Relaxed structures from a DFT study of HfCl4 adsorbed on Cu(100), with half a layer of Cl in fourfold hollows (c(2×2))

They can include metastable forms and reference structures, such as a clean host or a free molecule. Learned potentials proposed many of the starting structures, and made any amorphous part.

A slab (Cl12Cu64Hf), relaxed in r2SCAN+rVV10 with the first 32 atoms held:
77
Lattice="10.07 0 0 0 10.07 0 0 0 28" pbc="T T F"
Cu 1.259 1.259 5
Cu 3.776 1.259 5
Cu 6.294 1.259 5
Cu 8.811 1.259 5
Cu 1.259 3.776 5
Cu 3.776 3.776 5
Cu 6.294 3.776 5
Cu 8.811 3.776 5
Cu 1.259 6.294 5
Cu 3.776 6.294 5
Cu 6.294 6.294 5
Cu 8.811 6.294 5
Cu 1.259 8.811 5
Cu 3.776 8.811 5
Cu 6.294 8.811 5
Cu 8.811 8.811 5
Cu 0 0 6.78
Cu 2.518 0 6.78
Cu 5.035 0 6.78
Cu 7.553 0 6.78
Cu 0 2.518 6.78
Cu 2.518 2.518 6.78
Cu 5.035 2.518 6.78
Cu 7.553 2.518 6.78
Cu 0 5.035 6.78
Cu 2.518 5.035 6.78
Cu 5.035 5.035 6.78
Cu 7.553 5.035 6.78
Cu 0 7.553 6.78
Cu 2.518 7.553 6.78
Cu 5.035 7.553 6.78
Cu 7.553 7.553 6.78
Cu 1.259 1.26 8.582
Cu 3.777 1.259 8.568
Cu 6.294 1.259 8.584
Cu 8.811 1.259 8.57
Cu 1.258 3.776 8.568
Cu 3.776 3.777 8.584
Cu 6.294 3.776 8.568
Cu 8.811 3.776 8.583
Cu 1.26 6.293 8.582
Cu 3.777 6.295 8.568
Cu 6.293 6.294 8.582
Cu 8.811 6.295 8.568
Cu 1.258 8.812 8.568
Cu 3.777 8.812 8.584
Cu 6.294 8.812 8.57
Cu 8.811 8.812 8.588
Cu 0.001 0.002 10.366
Cu 2.519 -0.001 10.364
Cu 5.035 -0.001 10.369
Cu 7.551 0.002 10.368
Cu 0 2.518 10.368
Cu 2.518 2.518 10.364
Cu 5.035 2.518 10.365
Cu 7.554 2.518 10.369
Cu 0 5.035 10.365
Cu 2.517 5.036 10.366
Cu 5.035 5.035 10.364
Cu 7.554 5.034 10.364
Cu 0.001 7.552 10.365
Cu 2.518 7.553 10.365
Cu 5.035 7.553 10.368
Cu 7.551 7.552 10.366
Cl 1.274 1.254 12.009
Cl 6.283 1.27 12.014
Cl 3.772 3.781 12.017
Cl 8.817 3.781 12.015
Cl 1.255 6.298 12.013
Cl 6.299 6.279 12.009
Cl 3.773 8.806 12.015
Cl 8.798 8.825 12.034
Cl 8.96 1.286 14.676
Cl 6.277 8.655 14.681
Cl 9.961 7.682 15.182
Hf 8.338 9.293 15.497
Cl 8.094 9.541 17.767

A slab (Cl12Cu64Hf), relaxed in r2SCAN+rVV10 with the first 32 atoms held:
77
Lattice="10.07 0 0 0 10.07 0 0 0 28" pbc="T T F"
Cu 1.259 1.259 5
Cu 3.776 1.259 5
Cu 6.294 1.259 5
Cu 8.811 1.259 5
Cu 1.259 3.776 5
Cu 3.776 3.776 5
Cu 6.294 3.776 5
Cu 8.811 3.776 5
Cu 1.259 6.294 5
Cu 3.776 6.294 5
Cu 6.294 6.294 5
Cu 8.811 6.294 5
Cu 1.259 8.811 5
Cu 3.776 8.811 5
Cu 6.294 8.811 5
Cu 8.811 8.811 5
Cu 0 0 6.78
Cu 2.518 0 6.78
Cu 5.035 0 6.78
Cu 7.553 0 6.78
Cu 0 2.518 6.78
Cu 2.518 2.518 6.78
Cu 5.035 2.518 6.78
Cu 7.553 2.518 6.78
Cu 0 5.035 6.78
Cu 2.518 5.035 6.78
Cu 5.035 5.035 6.78
Cu 7.553 5.035 6.78
Cu 0 7.553 6.78
Cu 2.518 7.553 6.78
Cu 5.035 7.553 6.78
Cu 7.553 7.553 6.78
Cu 1.259 1.259 8.584
Cu 3.776 1.259 8.57
Cu 6.294 1.26 8.582
Cu 8.812 1.259 8.568
Cu 1.259 3.776 8.568
Cu 3.776 3.776 8.584
Cu 6.293 3.776 8.568
Cu 8.811 3.777 8.584
Cu 1.258 6.294 8.582
Cu 3.776 6.295 8.568
Cu 6.295 6.293 8.582
Cu 8.812 6.295 8.568
Cu 1.259 8.812 8.57
Cu 3.776 8.812 8.588
Cu 6.293 8.812 8.568
Cu 8.812 8.812 8.583
Cu 0 -0.001 10.369
Cu 2.516 0.002 10.368
Cu 5.036 0.002 10.366
Cu 7.554 -0.001 10.364
Cu 0 2.518 10.365
Cu 2.519 2.518 10.369
Cu 5.035 2.518 10.368
Cu 7.553 2.518 10.364
Cu 0 5.035 10.364
Cu 2.519 5.034 10.364
Cu 5.035 5.035 10.365
Cu 7.552 5.036 10.366
Cu 0 7.553 10.368
Cu 2.516 7.552 10.366
Cu 5.036 7.552 10.365
Cu 7.553 7.553 10.365
Cl 1.248 1.27 12.014
Cl 6.309 1.254 12.009
Cl 3.783 3.78 12.016
Cl 8.807 3.781 12.017
Cl 1.264 6.278 12.009
Cl 6.29 6.298 12.013
Cl 3.763 8.825 12.034
Cl 8.807 8.806 12.015
Cl 3.932 1.275 14.679
Cl 1.234 8.659 14.676
Cl 4.912 7.662 15.177
Hf 3.299 9.282 15.494
Cl 3.054 9.525 17.764

A slab (Cl12Cu64Hf), relaxed in r2SCAN+rVV10 with the first 32 atoms held:
77
Lattice="10.07 0 0 0 10.07 0 0 0 28" pbc="T T F"
Cu 1.259 1.259 5
Cu 3.776 1.259 5
Cu 6.294 1.259 5
Cu 8.811 1.259 5
Cu 1.259 3.776 5
Cu 3.776 3.776 5
Cu 6.294 3.776 5
Cu 8.811 3.776 5
Cu 1.259 6.294 5
Cu 3.776 6.294 5
Cu 6.294 6.294 5
Cu 8.811 6.294 5
Cu 1.259 8.811 5
Cu 3.776 8.811 5
Cu 6.294 8.811 5
Cu 8.811 8.811 5
Cu 0 0 6.78
Cu 2.518 0 6.78
Cu 5.035 0 6.78
Cu 7.553 0 6.78
Cu 0 2.518 6.78
Cu 2.518 2.518 6.78
Cu 5.035 2.518 6.78
Cu 7.553 2.518 6.78
Cu 0 5.035 6.78
Cu 2.518 5.035 6.78
Cu 5.035 5.035 6.78
Cu 7.553 5.035 6.78
Cu 0 7.553 6.78
Cu 2.518 7.553 6.78
Cu 5.035 7.553 6.78
Cu 7.553 7.553 6.78
Cu 1.258 1.259 8.582
Cu 3.776 1.258 8.568
Cu 6.295 1.26 8.582
Cu 8.811 1.258 8.568
Cu 1.259 3.777 8.568
Cu 3.776 3.777 8.583
Cu 6.293 3.776 8.568
Cu 8.811 3.776 8.584
Cu 1.259 6.294 8.583
Cu 3.776 6.294 8.569
Cu 6.294 6.293 8.582
Cu 8.812 6.294 8.568
Cu 1.259 8.811 8.569
Cu 3.776 8.811 8.588
Cu 6.293 8.811 8.568
Cu 8.812 8.811 8.583
Cu 0 -0.001 10.367
Cu 2.515 0 10.366
Cu 5.035 0.001 10.364
Cu 7.552 0 10.365
Cu -0.001 2.518 10.364
Cu 2.518 2.518 10.363
Cu 5.035 2.517 10.365
Cu 7.551 2.516 10.367
Cu 2.518 5.035 10.368
Cu 5.034 5.035 10.368
Cu 7.552 5.034 10.364
Cu 10.069 5.034 10.364
Cu 0 7.553 10.368
Cu 2.515 7.55 10.369
Cu 5.035 7.551 10.366
Cu 7.553 7.553 10.363
Cl 1.263 1.273 12.009
Cl 6.288 1.253 12.014
Cl 3.781 3.771 12.015
Cl 8.805 3.771 12.017
Cl 1.247 6.281 12.013
Cl 6.307 6.298 12.009
Cl 3.761 8.797 12.035
Cl 8.805 8.816 12.014
Cl 3.909 6.255 14.667
Cl 1.197 8.929 14.658
Cl 4.856 9.934 15.219
Hf 3.25 8.302 15.501
Cl 2.97 8.027 17.763

A slab (Cl12Cu64Hf), relaxed in rev-vdW-DF2 with the first 32 atoms held:
77
Lattice="10.204 0 0 0 10.204 0 0 0 28.3724" pbc="T T F"
Cu 1.276 1.276 5.066
Cu 3.826 1.276 5.066
Cu 6.378 1.276 5.066
Cu 8.928 1.276 5.066
Cu 1.276 3.826 5.066
Cu 3.826 3.826 5.066
Cu 6.378 3.826 5.066
Cu 8.928 3.826 5.066
Cu 1.276 6.378 5.066
Cu 3.826 6.378 5.066
Cu 6.378 6.378 5.066
Cu 8.928 6.378 5.066
Cu 1.276 8.928 5.066
Cu 3.826 8.928 5.066
Cu 6.378 8.928 5.066
Cu 8.928 8.928 5.066
Cu 0 0 6.87
Cu 2.551 0 6.87
Cu 5.102 0 6.87
Cu 7.653 0 6.87
Cu 0 2.551 6.87
Cu 2.551 2.551 6.87
Cu 5.102 2.551 6.87
Cu 7.653 2.551 6.87
Cu 0 5.102 6.87
Cu 2.551 5.102 6.87
Cu 5.102 5.102 6.87
Cu 7.653 5.102 6.87
Cu 0 7.653 6.87
Cu 2.551 7.653 6.87
Cu 5.102 7.653 6.87
Cu 7.653 7.653 6.87
Cu 1.275 1.276 8.692
Cu 3.827 1.276 8.679
Cu 6.379 1.277 8.692
Cu 8.929 1.275 8.679
Cu 1.276 3.827 8.679
Cu 3.826 3.827 8.694
Cu 6.377 3.827 8.679
Cu 8.928 3.827 8.694
Cu 1.275 6.378 8.693
Cu 3.826 6.377 8.68
Cu 6.378 6.377 8.692
Cu 8.929 6.378 8.679
Cu 1.275 8.928 8.68
Cu 3.827 8.929 8.695
Cu 6.377 8.929 8.679
Cu 8.929 8.929 8.694
Cu 0 0 10.496
Cu 2.549 0.002 10.491
Cu 5.103 0.002 10.49
Cu 7.653 0 10.493
Cu -0.001 2.552 10.492
Cu 2.552 2.553 10.492
Cu 5.102 2.551 10.494
Cu 7.652 2.55 10.494
Cu -0.001 5.101 10.492
Cu 2.552 5.102 10.496
Cu 5.102 5.102 10.496
Cu 7.653 5.101 10.492
Cu 0 7.654 10.496
Cu 2.549 7.651 10.493
Cu 5.103 7.651 10.491
Cu 7.654 7.654 10.492
Cl 1.281 1.292 12.153
Cl 6.374 1.272 12.157
Cl 3.833 3.824 12.159
Cl 8.924 3.822 12.161
Cl 1.264 6.366 12.156
Cl 6.392 6.383 12.153
Cl 3.813 8.917 12.163
Cl 8.924 8.935 12.159
Cl 3.97 6.391 14.883
Cl 1.266 9.073 14.875
Cl 4.934 10.073 15.377
Hf 3.324 8.447 15.73
Cl 3.075 8.203 18.01

A slab (Cl12Cu64Hf), relaxed in vdW-DF2 with the first 32 atoms held:
77
Lattice="10.6168 0 0 0 10.6168 0 0 0 29.5204" pbc="T T F"
Cu 1.327 1.327 5.272
Cu 3.981 1.327 5.272
Cu 6.636 1.327 5.272
Cu 9.289 1.327 5.272
Cu 1.327 3.981 5.272
Cu 3.981 3.981 5.272
Cu 6.636 3.981 5.272
Cu 9.289 3.981 5.272
Cu 1.327 6.636 5.272
Cu 3.981 6.636 5.272
Cu 6.636 6.636 5.272
Cu 9.289 6.636 5.272
Cu 1.327 9.289 5.272
Cu 3.981 9.289 5.272
Cu 6.636 9.289 5.272
Cu 9.289 9.289 5.272
Cu 0 0 7.148
Cu 2.655 0 7.148
Cu 5.308 0 7.148
Cu 7.963 0 7.148
Cu 0 2.655 7.148
Cu 2.655 2.655 7.148
Cu 5.308 2.655 7.148
Cu 7.963 2.655 7.148
Cu 0 5.308 7.148
Cu 2.655 5.308 7.148
Cu 5.308 5.308 7.148
Cu 7.963 5.308 7.148
Cu 0 7.963 7.148
Cu 2.655 7.963 7.148
Cu 5.308 7.963 7.148
Cu 7.963 7.963 7.148
Cu 1.324 1.329 9.041
Cu 3.981 1.33 9.039
Cu 6.64 1.332 9.041
Cu 9.29 1.325 9.042
Cu 1.327 3.981 9.041
Cu 3.98 3.982 9.045
Cu 6.635 3.981 9.042
Cu 9.291 3.983 9.044
Cu 1.327 6.636 9.041
Cu 3.982 6.632 9.039
Cu 6.636 6.633 9.041
Cu 9.29 6.635 9.041
Cu 1.325 9.289 9.039
Cu 3.984 9.293 9.04
Cu 6.639 9.289 9.039
Cu 9.29 9.289 9.045
Cu 2.653 0.003 10.895
Cu 5.309 0.002 10.893
Cu 7.966 -0.001 10.909
Cu 7.957 2.649 10.908
Cu 0 2.653 10.907
Cu 2.655 2.657 10.907
Cu 5.311 2.654 10.909
Cu 2.657 5.309 10.91
Cu 5.307 5.309 10.909
Cu 7.964 5.306 10.907
Cu 10.611 5.303 10.904
Cu 0.004 7.962 10.911
Cu 2.647 7.956 10.894
Cu 5.314 7.958 10.895
Cu 7.965 7.963 10.907
Cu 0.001 10.615 10.909
Cl 1.351 1.338 12.644
Cl 1.285 6.573 12.647
Cl 6.668 6.638 12.645
Cl 3.944 9.231 12.636
Cl 6.602 1.272 12.65
Cl 9.256 3.926 12.652
Cl 4.006 3.973 12.651
Cl 9.303 9.293 12.651
Cl 4.088 6.637 15.374
Cl 1.357 9.378 15.375
Cl 5.081 10.358 15.921
Hf 3.432 8.715 16.262
Cl 3.162 8.445 18.574
